Relaxed structures from a DFT study of C on O's site in HfZrO4 (P-1)

They can include metastable forms and reference structures, such as a clean host or a free molecule. Learned potentials proposed many of the starting structures, and made any amorphous part.

A periodic cell (CHf12O47Zr12, charge +1, atomic moments summing to 0.7 μB), relaxed in r2SCAN:
72
Lattice="-6.0065 5.1987 -5.2178 -6.0416 -5.2094 -5.2139 -3.3502 0.0228 10.493" pbc="T T T"
O -8.514 -0.899 -7.014
Zr -10.244 0.186 -6.722
Hf -7.373 -2.413 -6.301
Hf -7.372 2.795 -6.288
O -9.079 1.714 -5.981
O -10.911 -1.281 -5.306
O -6.285 -3.951 -5.128
O -11.4 1.232 -5.136
O -6.261 1.278 -5.091
O -8.103 -1.732 -4.425
O -8.164 3.478 -4.404
Hf -9.797 -2.772 -4.099
Hf -9.837 2.346 -4.084
Zr -12.059 -0.206 -3.691
Zr -6.91 -0.221 -3.707
O -8.649 0.878 -3.393
O -5.355 -1.398 -2.778
O -10.491 -1.319 -2.696
O -5.322 3.808 -2.717
O -5.817 -3.934 -2.565
O -10.962 1.363 -2.471
O -5.852 1.321 -2.448
O -12.797 -0.869 -1.755
O -7.701 -0.943 -1.829
O -2.592 -0.925 -1.774
O -7.59 4.348 -1.751
Zr -14.516 0.22 -1.464
Zr -9.363 0.222 -1.487
Zr -4.293 0.212 -1.47
Hf -6.537 -2.509 -1.292
Hf -6.448 2.807 -1.043
O -8.176 1.742 -0.767
O -3.045 1.707 -0.777
O -8.233 -3.45 -0.675
O -10.007 -1.289 -0.056
C -5.39 -1.292 0.06
O -10.499 1.28 0.15
O -5.352 1.373 0.188
O -6.62 -1.661 0.661
O -7.227 3.491 0.847
O -12.354 -1.729 0.868
Hf -8.94 2.401 1.128
Hf -9.081 -2.893 1.151
Zr -0.908 -0.249 1.508
Zr -11.149 -0.197 1.573
Zr -5.932 0.011 1.751
O -7.79 0.862 1.83
O -7.765 -4.239 1.855
O -12.862 0.891 1.857
O -2.596 0.917 1.867
O -9.546 -1.377 2.525
O -4.398 -1.334 2.603
O -9.599 3.856 2.564
O -10.119 -3.859 2.77
O -10.077 1.359 2.787
O -4.855 1.426 2.842
O -6.771 -0.877 3.493
Zr -8.501 0.226 3.77
Zr -3.301 0.194 3.788
Hf -5.573 -2.381 4.173
Hf -5.587 2.877 4.2
O -7.298 -3.472 4.454
O -7.276 1.743 4.462
O -9.153 -1.271 5.14
O -4.013 -1.277 5.183
O -9.147 3.925 5.167
O -4.517 1.268 5.426
O -6.342 -1.744 6.063
Hf -8.042 -2.832 6.318
Hf -8.035 2.399 6.369
Zr -5.196 -0.246 6.811
O -6.907 0.88 7.111

A periodic cell (CHf12O47Zr12, charge +3, atomic moments summing to 0.7 μB), relaxed in r2SCAN:
72
Lattice="-6.0065 5.1987 -5.2178 -6.0416 -5.2094 -5.2139 -3.3502 0.0228 10.493" pbc="T T T"
O -8.509 -0.904 -7.033
Zr -10.216 0.188 -6.71
Hf -7.348 -2.388 -6.286
O -8.971 1.611 -5.888
O -10.977 -1.282 -5.301
O -6.263 -3.91 -5.099
O -11.383 1.335 -5.099
O -6.266 1.278 -5.094
O -8.385 3.705 -4.549
O -8.146 -1.696 -4.416
Hf -9.835 -2.801 -4.121
Hf -9.88 2.242 -4.023
Zr -12.094 -0.243 -3.659
Zr -6.934 -0.246 -3.662
O -8.598 0.942 -3.312
O -10.502 -1.353 -2.688
O -5.304 3.888 -2.716
O -5.336 -1.338 -2.586
O -5.837 -3.875 -2.496
O -5.882 1.43 -2.52
O -10.979 1.317 -2.435
O -7.7 4.243 -1.898
O -12.849 -0.919 -1.785
O -7.697 -0.93 -1.798
Zr -4.319 0.41 -1.585
O -2.692 -1.036 -1.508
Zr -14.524 0.24 -1.449
Zr -9.382 0.208 -1.441
Hf -6.592 -2.48 -1.128
Hf -6.514 2.848 -1.062
O -8.206 -3.518 -0.761
O -3.059 1.801 -0.814
O -8.177 1.702 -0.716
C -3.299 -1.06 -0.25
O -10.017 -1.29 -0.052
O -5.4 1.217 0.113
O -10.517 1.292 0.171
O -7.027 -1.714 0.742
O -12.379 -1.682 0.82
O -7.289 3.532 0.793
Hf -8.916 -2.79 1.137
Hf -8.963 2.406 1.115
Zr -11.159 -0.222 1.57
Zr -6.096 -0.112 1.639
Zr -0.832 -0.127 1.555
O -2.577 0.962 1.842
O -7.769 -4.268 1.88
O -12.853 0.932 1.909
O -7.766 0.935 1.895
O -4.502 -1.367 2.434
O -9.521 -1.359 2.556
O -9.706 3.861 2.555
O -10.109 -3.85 2.777
O -10.039 1.322 2.771
O -4.931 1.361 2.756
O -6.756 -0.864 3.503
Zr -3.374 0.2 3.677
Zr -8.47 0.205 3.808
Hf -5.6 -2.4 4.186
Hf -10.61 2.656 4.159
Hf -5.577 2.843 4.169
O -7.303 -3.462 4.51
O -7.282 1.742 4.49
O -4.031 -1.263 5.103
O -9.133 -1.258 5.228
O -9.23 3.916 5.191
O -4.449 1.301 5.369
O -6.322 -1.685 6.119
Hf -8.033 2.457 6.344
Hf -8.013 -2.771 6.391
Zr -5.106 -0.138 6.706
O -6.837 0.935 7.089

A periodic cell (CHf12O47Zr12, charge +6), relaxed in r2SCAN:
72
Lattice="-6.0065 5.1987 -5.2178 -6.0416 -5.2094 -5.2139 -3.3502 0.0228 10.493" pbc="T T T"
O -8.515 -0.874 -6.936
Zr -10.215 0.206 -6.771
Hf -7.302 -2.378 -6.254
Hf -7.407 2.83 -6.315
O -9.197 1.779 -5.922
O -10.862 -1.296 -5.266
O -6.252 -3.918 -5.097
O -6.247 1.389 -5.119
O -11.614 1.391 -4.963
O -8.214 3.603 -4.444
O -7.966 -1.817 -4.13
Hf -9.732 2.333 -4.017
Zr -6.828 -0.011 -3.717
Zr -6.846 4.946 -3.707
Zr -11.913 -0.374 -3.577
O -8.616 0.897 -3.378
O -8.462 -4.022 -3.071
O -5.405 -1.357 -2.755
O -5.307 3.887 -2.727
O -5.775 -3.902 -2.565
O -10.387 -1.427 -2.628
O -5.772 1.423 -2.518
O -10.901 1.344 -2.442
Hf -7.189 -2.526 -2.27
O -2.574 -0.917 -1.881
O -12.785 -0.859 -1.786
O -7.636 4.319 -1.796
O -7.585 -0.708 -1.677
Zr -4.168 0.302 -1.642
Zr -14.522 0.197 -1.392
Zr -9.329 0.276 -1.406
Hf -6.479 2.845 -1.062
O -8.175 1.821 -0.761
O -2.945 1.706 -0.702
O -7.814 -3.436 -0.516
O -9.959 -1.265 -0.027
O -5.252 1.047 0.097
O -10.49 1.317 0.176
C -6.848 -3.298 0.549
O -12.308 -1.655 0.826
O -6.867 -1.976 0.887
O -7.144 3.449 0.867
Hf -3.821 2.344 1.063
Hf -8.938 2.447 1.139
Hf -9.131 -2.686 1.21
O -7.48 -4.039 1.599
Zr -11.135 -0.124 1.592
Zr -6.125 -0.104 1.663
O -7.842 0.84 1.805
O -12.828 0.946 1.891
O -4.422 -1.292 2.444
O -9.54 3.946 2.531
O -9.576 -1.293 2.587
O -4.933 1.326 2.704
O -9.968 -3.805 2.755
O -10.079 1.434 2.8
O -6.75 -0.83 3.493
Zr -3.41 0.094 3.716
Zr -8.498 0.285 3.798
Hf -5.604 -2.407 4.157
Hf -5.554 2.838 4.195
O -7.303 -3.454 4.431
O -7.241 1.772 4.466
O -4.002 -1.28 5.134
O -9.156 -1.187 5.168
O -9.154 3.964 5.156
O -4.356 1.318 5.316
O -6.309 -1.684 6.032
Hf -7.969 -2.767 6.326
Hf -7.975 2.497 6.33
Zr -5.113 -0.211 6.745
O -6.768 1.022 7.096

A periodic cell (CHf12O47Zr12, charge +5, atomic moments summing to 0.7 μB), relaxed in r2SCAN:
72
Lattice="-6.0065 5.1987 -5.2178 -6.0416 -5.2094 -5.2139 -3.3502 0.0228 10.493" pbc="T T T"
O -8.522 -0.757 -6.898
Zr -10.343 0.099 -6.752
Hf -7.422 -2.395 -6.257
O -9.208 2.273 -6.14
O -10.992 -1.326 -5.301
O -6.323 -3.91 -5.109
O -11.368 1.2 -5.129
O -6.311 1.275 -5.105
O -8.152 -1.735 -4.375
Hf -9.865 -2.767 -4.105
Hf -10.104 2.331 -3.923
Zr -12.143 -0.248 -3.672
Zr -7 -0.216 -3.678
O -8.728 0.944 -3.46
O -10.548 -1.328 -2.686
O -5.327 3.881 -2.698
O -5.348 -1.342 -2.633
O -5.898 -3.874 -2.531
O -5.902 1.397 -2.501
O -11.068 1.343 -2.421
O -7.67 4.304 -1.851
O -12.87 -0.894 -1.762
O -7.71 -0.904 -1.759
O -2.481 -0.865 -1.605
Zr -9.427 0.182 -1.466
Zr -4.401 0.349 -1.533
Hf -6.546 -2.469 -1.189
Hf -6.534 2.819 -1.055
O -8.239 1.733 -0.799
O -3.103 1.757 -0.794
O -8.204 -3.406 -0.588
C -3.092 -1.584 -0.636
O -10.059 -1.309 -0.044
O -5.391 1.276 0.134
O -10.544 1.261 0.166
O -5.574 -1.449 0.251
O -2.485 -1.492 0.598
O -7.285 3.479 0.816
O -12.382 -1.749 0.884
Hf -8.947 2.349 1.079
Hf -9.2 -2.898 1.198
Zr -0.921 -0.124 1.531
Zr -11.218 -0.198 1.58
Zr -5.991 -0.042 1.697
O -7.819 0.743 1.756
O -7.789 -4.172 1.906
O -12.916 0.901 1.915
O -2.624 0.96 1.895
O -9.642 -1.407 2.573
O -4.438 -1.333 2.633
O -9.593 3.824 2.554
O -10.013 1.295 2.747
O -10.19 -3.898 2.786
O -4.94 1.38 2.792
O -6.84 -1.009 3.374
Zr -8.509 -4.916 3.779
Zr -8.486 0.111 3.762
Zr -3.332 0.225 3.77
Hf -10.38 2.694 4.099
Hf -5.607 -2.399 4.247
Hf -5.642 2.862 4.177
O -7.357 1.729 4.445
O -7.318 -3.475 4.548
O -9.179 -1.262 5.217
O -4.037 -1.268 5.191
O -9.204 3.93 5.218
O -4.566 1.251 5.387
O -6.374 -1.703 6.121
Hf -8.079 -2.789 6.376
Hf -8.035 2.401 6.37
Zr -5.16 -0.223 6.755
O -6.907 0.876 7.129

A periodic cell (CHf12O47Zr12, charge +6), relaxed in r2SCAN:
72
Lattice="-6.0065 5.1987 -5.2178 -6.0416 -5.2094 -5.2139 -3.3502 0.0228 10.493" pbc="T T T"
O -8.571 -0.801 -7.232
Zr -10.316 0.125 -6.615
Hf -7.471 -2.317 -6.314
Hf -7.432 2.82 -6.298
O -9.09 1.698 -6.077
O -10.964 -1.263 -5.27
O -6.334 -3.789 -5.226
O -11.408 1.284 -5.075
O -6.259 1.338 -5.091
O -8.217 -1.601 -4.51
O -8.126 3.501 -4.445
Hf -9.84 -2.802 -4.117
Hf -4.907 -2.599 -4.146
Hf -9.82 2.433 -4.138
Hf -4.834 2.393 -4.094
Zr -12.041 -0.115 -3.678
Zr -7.018 -0.146 -3.68
O -8.705 0.935 -3.354
O -10.599 -1.349 -2.663
O -5.423 -1.302 -2.707
O -5.28 3.866 -2.708
O -5.561 -3.877 -2.604
O -5.873 1.388 -2.479
O -11.014 1.349 -2.41
O -2.555 -0.849 -1.857
O -7.734 -0.944 -1.817
O -7.583 4.309 -1.824
Zr -9.363 0.226 -1.466
Zr -4.271 0.257 -1.491
O -12.759 -0.774 -1.444
Hf -6.475 -2.358 -1.057
Hf -6.47 2.802 -1.031
O -3.098 1.797 -0.817
O -8.1 -3.56 -0.684
O -8.167 1.743 -0.718
C -12.834 -0.253 -0.275
O -13.213 0.975 -0.166
O -4.914 -1.267 -0.111
O -10.071 -1.34 -0.008
O -10.468 1.273 0.183
O -5.376 1.299 0.156
O -7.238 -1.69 0.789
O -12.57 -1 0.751
O -7.232 3.581 0.916
Hf -8.893 -2.823 1.103
Hf -8.868 2.439 1.133
Zr -6.026 -0.222 1.53
Zr -0.897 -0.194 1.508
Zr -10.762 -0.164 1.686
O -2.52 0.993 1.848
O -7.721 0.921 1.915
O -7.749 -4.201 2.106
O -4.422 -1.357 2.525
O -9.644 3.91 2.504
O -9.441 -1.35 2.611
O -10.279 -3.768 2.658
O -4.863 1.311 2.726
O -10.004 1.396 2.808
O -6.734 -0.925 3.523
Zr -8.941 -4.934 3.614
Zr -3.259 0.193 3.712
Zr -8.348 0.31 3.83
Hf -5.393 2.633 4.112
Hf -5.433 -2.344 4.152
O -7.203 1.893 4.555
O -4.027 -1.277 5.136
O -9.174 4.01 5.14
O -9.178 -1.193 5.184
O -4.456 1.267 5.322
O -6.414 -1.904 6.021
Zr -5.293 -0.222 6.706
O -6.932 0.954 7.015

A periodic cell (CHf12O47Zr12, charge +2), relaxed in r2SCAN:
72
Lattice="-6.0065 5.1987 -5.2178 -6.0416 -5.2094 -5.2139 -3.3502 0.0228 10.493" pbc="T T T"
O -8.546 -0.859 -7.105
Zr -10.275 0.143 -6.591
Hf -7.36 -2.397 -6.326
Hf -7.394 2.839 -6.312
O -9.074 1.704 -6.043
O -10.924 -1.285 -5.269
O -6.378 -3.879 -5.149
O -6.253 1.24 -5.089
O -11.381 1.277 -5.035
O -8.145 -1.69 -4.474
O -8.099 3.472 -4.411
Hf -9.797 -2.836 -4.128
Hf -4.827 2.34 -4.104
Hf -9.799 2.396 -4.09
Zr -6.932 -0.267 -3.675
Zr -12.046 -0.21 -3.62
O -8.637 0.885 -3.374
O -10.436 -1.366 -2.688
O -5.352 -1.379 -2.711
O -5.295 3.816 -2.671
O -5.661 -3.885 -2.475
O -5.854 1.335 -2.487
O -10.932 1.355 -2.418
O -12.783 -0.938 -1.76
O -7.674 -0.936 -1.779
O -2.532 -0.859 -1.807
O -7.599 4.315 -1.797
Zr -9.349 0.226 -1.477
Zr -4.245 0.234 -1.506
Zr -14.513 0.203 -1.426
Hf -6.438 -2.39 -1.051
Hf -6.46 2.805 -1.048
O -3.056 1.76 -0.81
O -8.145 -3.499 -0.731
O -8.147 1.719 -0.738
O -4.896 -1.281 -0.092
O -10.177 -1.301 -0.009
O -5.355 1.276 0.139
O -10.441 1.311 0.19
O -7.243 -1.696 0.819
O -12.769 -0.959 0.848
O -7.2 3.509 0.819
Hf -8.916 -2.843 1.139
C -13.253 0.221 1.098
Hf -8.88 2.449 1.149
Zr -6.02 -0.227 1.543
Zr -0.836 -0.207 1.512
Zr -10.929 -0.119 1.642
O -2.549 0.922 1.831
O -7.746 -4.296 1.9
O -7.716 0.934 1.909
O -4.432 -1.349 2.525
O -9.569 3.884 2.548
O -9.498 -1.341 2.582
O -4.892 1.352 2.727
O -10.076 -3.833 2.757
O -10.028 1.384 2.812
O -6.709 -0.855 3.51
Zr -3.292 0.216 3.725
Zr -8.39 0.256 3.81
Hf -5.487 2.766 4.05
Hf -5.528 -2.371 4.198
O -7.237 -3.494 4.49
O -7.213 1.821 4.59
O -9.104 -1.294 5.178
O -3.989 -1.251 5.153
O -9.175 3.892 5.155
O -4.476 1.312 5.353
O -6.314 -1.78 6.124
Hf -8.09 -2.826 6.311
Zr -5.15 -0.19 6.778
O -6.834 1.016 7.085

A periodic cell (CHf12O47Zr12, charge +2), relaxed in r2SCAN:
72
Lattice="-6.0065 5.1987 -5.2178 -6.0416 -5.2094 -5.2139 -3.3502 0.0228 10.493" pbc="T T T"
O -8.568 -0.795 -7.02
O -9.081 1.873 -6.938
Zr -10.366 0.142 -6.763
Hf -7.41 -2.364 -6.317
O -10.96 -1.271 -5.321
O -6.384 -3.95 -5.13
O -11.212 1.303 -5.118
O -6.273 1.298 -5.112
O -8.152 3.334 -4.526
O -8.108 -1.75 -4.405
Hf -9.839 -2.805 -4.112
Hf -4.952 -2.812 -4.088
Hf -9.888 2.472 -3.986
Zr -12.059 -0.221 -3.661
Zr -6.947 -0.175 -3.689
O -8.703 0.879 -3.471
O -10.479 -1.346 -2.709
O -5.371 -1.345 -2.673
O -5.322 3.889 -2.734
O -5.898 -3.883 -2.521
O -5.805 1.379 -2.493
O -10.988 1.374 -2.426
O -12.766 -0.862 -1.752
O -7.65 -0.873 -1.773
O -7.681 4.258 -1.838
O -2.39 -0.714 -1.697
Zr -9.364 0.201 -1.487
Zr -4.221 0.213 -1.492
Zr -14.493 0.239 -1.446
Hf -6.468 2.797 -1.069
Hf -6.468 -2.363 -1.045
O -3.11 1.833 -0.861
O -8.164 1.725 -0.77
O -8.133 -3.513 -0.745
O -9.991 -1.288 -0.089
O -4.86 -1.275 -0.061
O -10.443 1.256 0.141
O -5.367 1.275 0.152
O -7.182 -1.727 0.845
O -7.233 3.516 0.809
O -12.363 -1.674 0.886
Hf -8.921 -2.791 1.131
Hf -8.889 2.378 1.133
Zr -0.999 -0.283 1.476
Zr -11.084 -0.195 1.584
Zr -6.007 -0.192 1.589
O -2.683 0.836 1.78
O -7.729 -4.261 1.892
O -7.685 0.886 1.854
C -12.386 1.632 2.104
O -4.446 -1.359 2.599
O -9.558 -1.338 2.575
O -9.508 3.87 2.556
O -10.084 -3.828 2.751
O -9.9 1.38 2.782
O -4.916 1.368 2.795
O -6.719 -0.908 3.604
Zr -8.427 0.233 3.796
Zr -3.363 0.229 3.769
Hf -10.6 2.856 4.103
Hf -5.594 -2.488 4.244
Hf -5.552 2.844 4.19
O -7.268 1.782 4.487
O -7.325 -3.496 4.621
O -4.149 -1.268 5.215
O -9.16 -1.241 5.188
O -9.114 3.945 5.177
O -4.446 1.307 5.395
Hf -8.017 2.41 6.355
O -6.229 -2.281 6.574
Zr -5.092 -0.145 6.861
O -6.909 0.766 6.987

A periodic cell (CHf12O47Zr12, charge +1, atomic moments summing to 0.6 μB), relaxed in r2SCAN:
72
Lattice="-6.0065 5.1987 -5.2178 -6.0416 -5.2094 -5.2139 -3.3502 0.0228 10.493" pbc="T T T"
O -8.57 -0.806 -7.108
Zr -10.306 0.184 -6.683
Hf -7.404 -2.362 -6.339
Hf -7.371 2.794 -6.308
O -9.106 1.745 -6.082
O -10.922 -1.247 -5.303
O -6.309 -3.876 -5.142
O -11.393 1.291 -5.05
O -6.269 1.294 -5.108
O -8.134 -1.684 -4.447
O -8.112 3.48 -4.424
Hf -9.825 -2.8 -4.103
Hf -4.867 -2.675 -4.076
Hf -9.832 2.419 -4.116
Zr -6.96 -0.164 -3.692
Zr -12.049 -0.197 -3.621
O -8.665 0.915 -3.402
O -10.485 -1.34 -2.695
O -5.386 -1.281 -2.66
O -5.287 3.884 -2.722
O -5.783 -3.814 -2.467
O -5.832 1.393 -2.477
O -10.958 1.379 -2.424
O -7.691 -0.905 -1.802
O -2.515 -0.865 -1.781
O -7.611 4.323 -1.815
O -12.817 -0.933 -1.748
Zr -9.36 0.241 -1.48
Zr -4.245 0.244 -1.489
Zr -14.556 0.17 -1.444
Hf -6.45 2.834 -1.062
Hf -6.488 -2.355 -1.022
O -8.127 1.737 -0.754
O -3.072 1.791 -0.813
O -8.131 -3.528 -0.698
O -13.078 1.407 -0.333
O -10.006 -1.286 -0.088
O -4.907 -1.259 -0.07
O -10.405 1.293 0.153
O -5.359 1.306 0.16
O -7.249 -1.681 0.816
O -7.228 3.555 0.815
O -12.281 -1.849 0.881
C -12.94 0.843 0.999
Hf -8.886 2.402 1.139
Hf -8.934 -2.827 1.155
Zr -11.078 -0.247 1.476
Zr -0.884 -0.21 1.506
Zr -6.018 -0.218 1.567
O -2.581 0.938 1.832
O -7.718 0.914 1.872
O -7.692 -4.18 2.035
O -4.43 -1.34 2.543
O -9.537 -1.396 2.576
O -9.552 3.871 2.558
O -10.103 -3.86 2.778
O -10.06 1.359 2.761
O -4.908 1.351 2.773
O -6.795 -0.985 3.458
Zr -3.32 0.236 3.736
Zr -8.486 0.236 3.755
Hf -5.522 -2.356 4.226
Hf -5.567 2.8 4.18
O -7.271 1.705 4.48
O -4.017 -1.278 5.151
O -9.174 -1.233 5.154
O -9.138 3.928 5.173
O -4.437 1.27 5.377
O -6.384 -1.697 6.074
Hf -8.017 2.406 6.365
Zr -5.169 -0.198 6.793
O -6.895 0.876 7.083

A periodic cell (CHf12O47Zr12, charge +1, atomic moments summing to 0.6 μB), relaxed in r2SCAN:
72
Lattice="-6.0065 5.1987 -5.2178 -6.0416 -5.2094 -5.2139 -3.3502 0.0228 10.493" pbc="T T T"
O -8.583 -0.838 -7.085
Zr -10.269 0.303 -6.765
Hf -7.426 -2.35 -6.34
Hf -7.334 2.813 -6.32
O -9.057 1.745 -6.001
O -10.936 -1.229 -5.335
O -6.4 -3.94 -5.148
O -11.4 1.308 -5.117
O -6.26 1.315 -5.099
O -8.117 -1.725 -4.428
O -8.115 3.456 -4.417
Hf -9.852 -2.79 -4.132
Hf -5.008 -2.783 -4.133
Hf -9.842 2.415 -4.13
Zr -12.061 -0.204 -3.697
Zr -6.96 -0.151 -3.701
O -8.682 0.9 -3.411
O -10.48 -1.341 -2.716
O -5.394 -1.327 -2.708
O -5.317 3.909 -2.749
O -5.906 -3.842 -2.52
O -10.998 1.374 -2.483
O -5.811 1.4 -2.494
O -7.654 -0.843 -1.774
O -2.501 -0.836 -1.778
O -7.665 4.334 -1.779
O -12.759 -0.819 -1.743
Zr -14.504 0.228 -1.471
Zr -9.367 0.236 -1.497
Zr -4.258 0.225 -1.513
Hf -6.452 2.853 -1.075
Hf -6.511 -2.359 -1.047
O -3.099 1.799 -0.868
O -8.207 -3.454 -0.786
O -8.171 1.773 -0.788
O -10.002 -1.283 -0.095
O -4.907 -1.251 -0.099
O -10.445 1.259 0.096
O -5.376 1.3 0.136
O -7.217 3.486 0.831
O -12.359 -1.678 0.861
O -7.21 -1.733 0.856
Hf -8.937 -2.802 1.11
Hf -8.914 2.395 1.116
Zr -11.064 -0.217 1.546
Zr -0.963 -0.237 1.509
Zr -6.015 -0.192 1.563
O -7.804 -4.33 1.816
O -7.741 0.874 1.826
O -2.68 0.886 1.797
C -12.536 1.492 1.77
O -4.449 -1.354 2.531
O -9.548 3.872 2.542
O -9.546 -1.36 2.566
O -10.138 -3.845 2.733
O -9.983 1.384 2.78
O -4.952 1.381 2.758
O -6.708 -0.843 3.584
Zr -3.393 0.232 3.735
Zr -8.447 0.264 3.77
Hf -5.614 -2.471 4.162
Hf -5.562 2.855 4.163
O -7.418 -3.378 4.431
O -7.295 1.818 4.447
O -4.18 -1.265 5.192
O -9.188 -1.201 5.153
O -9.132 3.952 5.156
O -4.482 1.309 5.368
Hf -8.031 2.442 6.348
O -6.253 -2.416 6.446
Zr -5.097 -0.145 6.84
O -6.919 0.779 6.965

A periodic cell (CHf12O47Zr12, charge +5, atomic moments summing to 0.7 μB), relaxed in r2SCAN:
72
Lattice="-6.0065 5.1987 -5.2178 -6.0416 -5.2094 -5.2139 -3.3502 0.0228 10.493" pbc="T T T"
O -8.584 -0.811 -7.217
Zr -10.315 0.118 -6.609
Hf -7.461 -2.324 -6.336
Hf -7.437 2.812 -6.304
O -9.099 1.692 -6.065
O -10.956 -1.269 -5.262
O -6.328 -3.816 -5.205
O -11.417 1.279 -5.061
O -6.256 1.328 -5.099
O -8.204 -1.61 -4.514
O -8.15 3.506 -4.444
Hf -4.889 -2.621 -4.164
Hf -9.83 -2.805 -4.118
Hf -9.835 2.428 -4.127
Hf -4.812 2.419 -4.113
Zr -7.007 -0.152 -3.688
Zr -12.048 -0.13 -3.648
O -8.694 0.937 -3.355
O -10.569 -1.357 -2.669
O -5.421 -1.309 -2.723
O -5.317 3.857 -2.684
O -5.552 -3.878 -2.601
O -5.865 1.381 -2.484
O -10.994 1.349 -2.4
O -2.568 -0.864 -1.854
O -7.73 -0.946 -1.825
O -7.616 4.295 -1.819
O -12.78 -0.795 -1.48
Zr -9.358 0.235 -1.464
Zr -4.273 0.26 -1.5
Hf -6.479 -2.361 -1.058
Hf -6.465 2.804 -1.035
O -3.086 1.785 -0.812
O -8.107 -3.56 -0.686
O -8.139 1.726 -0.71
C -12.59 -0.174 -0.292
O -13.139 1.082 -0.253
O -4.923 -1.272 -0.114
O -10.077 -1.341 -0.026
O -10.41 1.33 0.192
O -5.367 1.295 0.157
O -7.254 -1.679 0.779
O -12.706 -1 0.788
O -7.23 3.584 0.9
Hf -8.904 -2.824 1.12
Hf -8.873 2.439 1.15
Zr -6.032 -0.23 1.536
Zr -0.91 -0.21 1.516
Zr -10.868 -0.171 1.591
O -7.705 0.943 1.926
O -2.526 0.991 1.858
O -7.738 -4.197 2.084
O -4.446 -1.358 2.533
O -9.623 3.908 2.531
O -9.501 -1.335 2.565
O -10.222 -3.792 2.694
O -4.875 1.311 2.732
O -10.046 1.378 2.787
O -6.777 -0.96 3.504
Zr -8.838 -4.956 3.682
Zr -3.278 0.197 3.726
Zr -8.395 0.3 3.801
Hf -5.425 2.652 4.097
Hf -5.474 -2.363 4.183
O -7.213 1.856 4.546
O -4.045 -1.258 5.146
O -9.175 -1.218 5.164
O -9.209 3.985 5.153
O -4.468 1.294 5.335
O -6.409 -1.856 6.05
Zr -5.261 -0.201 6.736
O -6.897 0.995 7.039
